Relaxed structures: Fm-3m Ag(111) on I4/mcm Co2B(101)

7 cells of Ag(111) on 3 of Co2B(101), with [1-21] along [010]; the film is strained by −1.7% and −3.6% in the plane and +2.3% along its normal. The learned potential PET-MAD placed the film on the substrate, for up to three pairs of terminations. DFT then relaxed up to 6 Å on each side of the interface, with the rest of the substrate held and the rest of the film rigid, and the same atoms of each slab alone.

The interface (Ag35B21Co42), relaxed in r2SCAN+rVV10:
98
Lattice="-2.9654 3.9182 0 -6.2829 -7.8363 0 0 0 35.84" pbc="T T F"
Co -8.274 -4.219 7.033
Co -4.203 -4.219 7.033
Co -3.097 -0.301 7.033
B -7.237 -2.396 7.295
B -3.166 -2.396 7.295
B -2.06 1.522 7.295
Co -6.308 -5.812 7.556
Co -5.202 -1.894 7.556
Co -4.096 2.024 7.556
Co -6.308 -3.736 8.639
Co -5.202 0.182 8.639
Co -1.131 0.182 8.639
B -8.343 -3.233 8.9
B -4.272 -3.233 8.9
B -3.166 0.685 8.9
Co -4.341 -5.329 9.162
Co -3.236 -1.411 9.162
Co -2.13 2.508 9.162
Co -6.414 -5.893 10.244
Co -5.309 -1.975 10.244
Co -4.203 1.944 10.244
B -5.378 -4.07 10.506
B -4.272 -0.152 10.506
B -0.201 -0.152 10.506
Co -7.413 -3.568 10.768
Co -3.342 -3.568 10.768
Co -2.236 0.351 10.768
Co -4.448 -5.41 11.85
Co -3.342 -1.491 11.85
Co -2.236 2.427 11.85
B -6.484 -4.907 12.112
B -5.378 -0.989 12.112
B -1.307 -0.989 12.112
Co -6.553 -7.003 12.374
Co -5.447 -3.085 12.374
Co -4.341 0.834 12.374
Co -7.521 -3.651 13.453
Co -3.451 -3.65 13.458
Co -2.347 0.264 13.457
B -7.586 -5.745 13.712
B -6.478 -1.823 13.712
B -2.41 -1.824 13.721
Co -5.55 -5.25 13.978
Co -4.446 -1.327 13.981
Co -3.343 2.589 13.979
Co -6.656 -7.098 15.04
Co -5.557 -3.178 15.04
Co -4.45 0.743 15.052
B -2.447 1.262 15.345
B -7.619 -2.669 15.362
B -3.56 -2.66 15.35
Co -7.651 -4.775 15.588
Co -6.55 -0.86 15.598
Co -2.482 -0.842 15.604
Co -5.652 -5.314 16.747
Co -4.549 -1.358 16.742
Co -3.446 2.552 16.719
B -8.643 -3.477 16.836
B -4.598 -3.471 16.837
B -3.493 0.464 16.894
Co -6.634 -3.014 17.114
Co -2.597 -3.018 17.104
Co -1.479 0.953 17.106
Ag -2.294 -1.072 18.878
Ag -4.519 -2.813 19.116
Ag -6.252 -7.314 19.175
Ag -6.726 -4.586 19.201
Ag -7.08 -1.637 19.229
Ag -4.856 -0.047 19.348
Ag -2.729 1.681 19.27
Ag -1.659 0.332 21.524
Ag -5.728 -5.819 21.621
Ag -8.312 -4.691 21.628
Ag -3.516 -4.126 21.635
Ag -6.095 -3.013 21.562
Ag -3.857 -1.349 21.59
Ag -4.258 1.477 21.636
Ag -7.334 -5.979 24.015
Ag -5.116 -4.299 24.015
Ag -7.708 -3.18 24.015
Ag -2.897 -2.62 24.015
Ag -5.489 -1.501 24.015
Ag -3.27 0.178 24.015
Ag -3.644 2.977 24.015
Ag -6.353 -7.278 26.417
Ag -6.726 -4.479 26.417
Ag -4.508 -2.8 26.417
Ag -7.1 -1.68 26.417
Ag -2.289 -1.121 26.417
Ag -4.881 -0.001 26.417
Ag -2.662 1.678 26.417
Ag -5.739 -5.782 28.833
Ag -8.331 -4.663 28.833
Ag -3.52 -4.103 28.833
Ag -6.112 -2.984 28.833
Ag -3.893 -1.304 28.833
Ag -1.674 0.375 28.833
Ag -4.266 1.494 28.833

The strained slab of Fm-3m Ag(111) alone (Ag35), relaxed in r2SCAN+rVV10:
35
Lattice="-2.9654 3.9182 0 -6.2829 -7.8363 0 0 0 23.04" pbc="T T F"
Ag -6.333 -7.322 6.701
Ag -6.706 -4.524 6.701
Ag -4.488 -2.844 6.702
Ag -7.081 -1.725 6.7
Ag -2.269 -1.165 6.705
Ag -4.861 -0.046 6.704
Ag -2.642 1.634 6.702
Ag -5.728 -5.815 9.125
Ag -8.319 -4.695 9.126
Ag -3.509 -4.136 9.125
Ag -6.101 -3.016 9.123
Ag -3.883 -1.337 9.124
Ag -1.664 0.343 9.123
Ag -4.256 1.462 9.125
Ag -7.349 -5.978 11.522
Ag -5.131 -4.299 11.522
Ag -7.723 -3.18 11.522
Ag -2.912 -2.62 11.522
Ag -5.504 -1.5 11.522
Ag -3.285 0.179 11.522
Ag -3.659 2.977 11.522
Ag -6.368 -7.277 13.924
Ag -6.742 -4.479 13.924
Ag -4.523 -2.799 13.924
Ag -7.115 -1.68 13.924
Ag -2.304 -1.12 13.924
Ag -4.896 -0.001 13.924
Ag -2.677 1.678 13.924
Ag -5.753 -5.782 16.34
Ag -8.346 -4.663 16.34
Ag -3.535 -4.103 16.34
Ag -6.127 -2.983 16.34
Ag -3.908 -1.304 16.34
Ag -1.689 0.375 16.34
Ag -4.281 1.495 16.34
